Relaxed structures: I-42d CuAlSe2(110) on Fm-3m CeO2(110)

1 cell of CuAlSe2(110) on 2 of CeO2(110), with [1-1-1] along [1-1-2]; the film is strained by −1.5% and −2.8% in the plane and +1.7% along its normal. The learned potential PET-MAD placed the film on the substrate, for up to three pairs of terminations. DFT then relaxed up to 6 Å on each side of the interface, with the rest of the substrate held and the rest of the film rigid, and the same atoms of each slab alone.

The interface (12 Al, 20 Ce, 12 Cu, 40 O and 24 Se atoms), relaxed in r2SCAN+rVV10:
108
Lattice="3.8341 5.4222 0 -3.8341 5.4222 0 0 0 56" pbc="T T F"
O 0 1.415 7.128
O -0.008 3.987 7.132
O 0 6.837 7.128
O -0.008 9.41 7.132
Ce -1.916 8.128 7.256
Ce 1.918 8.128 7.256
Ce 0.001 5.419 8.892
Ce 0.001 10.841 8.892
O -1.917 4.057 9.004
O 1.917 4.057 9.004
O -1.915 6.782 9.003
O 1.92 6.782 9.003
O 0.001 1.354 10.92
O -0.001 4.06 10.918
O 0.001 6.776 10.92
O -0.001 9.482 10.918
Ce -1.917 2.711 10.964
Ce -1.916 8.133 10.964
Ce 0 0 12.828
O -1.917 4.067 12.828
O 1.917 4.067 12.828
Ce 0 5.422 12.828
O -1.917 6.778 12.828
O 1.917 6.778 12.828
O 0 1.355 14.745
Ce -1.917 2.711 14.745
Ce 1.917 2.711 14.745
O 0 4.067 14.745
O 0 6.778 14.745
O 0 9.489 14.745
Ce 0 0 16.662
O -1.917 4.067 16.662
O 1.917 4.067 16.662
Ce 0 5.422 16.662
O -1.917 6.778 16.662
O 1.917 6.778 16.662
O 0 1.355 18.579
Ce -1.917 2.711 18.579
Ce 1.917 2.711 18.579
O 0 4.067 18.579
O 0 6.778 18.579
O 0 9.489 18.579
O -1.92 4.065 20.529
O 1.917 4.059 20.475
Ce 0 5.418 20.476
O -1.919 6.778 20.502
O 1.916 6.774 20.543
Ce -0.003 10.839 20.482
Ce 1.909 2.72 22.365
O 0.065 4.068 22.395
O -0.07 9.483 22.41
O 0.037 1.343 22.49
Ce -1.917 2.723 22.458
O -0.043 6.768 22.487
O -1.904 4.262 24.071
Ce -0.019 5.409 24.26
Ce 0.014 10.811 24.281
O 1.892 4.027 24.361
O 1.914 6.708 24.449
O -1.93 6.822 24.671
Al 1.946 2.822 25.692
Cu 1.835 7.266 26.307
Se -0.146 3.412 26.627
Se 0.127 8.911 26.635
Se -1.912 6.287 28.261
Se 1.906 6.097 28.442
Al -0.129 4.817 28.554
Cu 0.112 10.244 28.607
Cu -1.949 7.339 30.351
Al 1.9 7.456 30.428
Se -0.009 3.415 30.494
Se -0.051 8.82 30.504
Se 1.885 6.15 32.45
Cu -0.034 4.737 32.464
Se -1.95 6.153 32.471
Al -0.032 10.178 32.459
Se -0.031 3.437 34.478
Al -1.947 7.466 34.467
Cu 1.882 7.451 34.465
Se -0.034 8.866 34.456
Al -0.032 4.756 36.47
Se -1.949 6.15 36.461
Se 1.884 6.153 36.482
Cu -0.034 10.159 36.475
Se -0.034 3.444 38.467
Cu -1.952 7.451 38.476
Al 1.888 7.466 38.478
Se -0.031 8.86 38.489
Cu -0.034 4.737 40.486
Se 1.885 6.15 40.472
Se -1.95 6.153 40.493
Al -0.032 10.178 40.481
Se -0.031 3.437 42.5
Al -1.947 7.466 42.489
Cu 1.882 7.451 42.487
Se -0.034 8.866 42.478
Al -0.001 4.749 44.486
Se -1.933 6.137 44.498
Se 1.887 6.174 44.492
Cu -0.04 10.154 44.517
Se 0.02 3.365 46.418
Al 1.839 7.512 46.501
Se -0.143 8.811 46.494
Cu -2.007 7.119 46.745
Cu -0.115 5.201 47.843
Al -3.704 5.293 47.874
Se 1.919 6.269 48.506
Se -1.896 6.186 48.929

The strained slab of I-42d CuAlSe2(110) alone (12 Al, 12 Cu and 24 Se atoms), relaxed in r2SCAN+rVV10:
48
Lattice="3.8341 5.4222 0 -3.8341 5.4222 0 0 0 36" pbc="T T F"
Se 0.008 8.893 6.52
Se -0.01 3.532 6.962
Cu 1.78 7.9 7.615
Al -1.788 7.997 7.607
Cu -0.1 9.822 8.708
Al -0.093 4.781 8.967
Se -2.077 6.082 8.973
Se 1.92 6.065 9.048
Se -0.044 3.454 10.979
Cu -1.974 7.43 10.955
Al 1.899 7.448 10.989
Se -0.035 8.841 10.966
Cu -0.05 4.726 12.989
Se -1.966 6.142 12.996
Se 1.87 6.138 12.975
Al -0.047 10.167 12.985
Se -0.047 3.426 15.003
Cu 1.866 7.439 14.991
Al -1.962 7.454 14.993
Se -0.049 8.855 14.981
Al -0.047 4.745 16.995
Se -1.964 6.138 16.986
Se 1.868 6.142 17.007
Cu -0.05 10.148 17.001
Se -0.049 3.433 18.992
Cu -1.968 7.439 19.002
Al 1.872 7.454 19.004
Se -0.047 8.848 19.014
Cu -0.05 4.726 21.012
Se -1.966 6.142 21.018
Se 1.87 6.138 20.997
Al -0.047 10.167 21.007
Se -0.047 3.426 23.026
Cu 1.866 7.439 23.013
Al -1.962 7.454 23.015
Se -0.049 8.855 23.004
Al -0.017 4.738 25.011
Se -1.949 6.126 25.024
Se 1.872 6.163 25.018
Cu -0.056 10.143 25.042
Se 0.004 3.353 26.944
Al 1.824 7.501 27.027
Se -0.158 8.8 27.02
Cu -2.023 7.108 27.27
Cu -0.131 5.19 28.369
Al -3.72 5.282 28.399
Se 1.904 6.257 29.032
Se -1.912 6.174 29.454
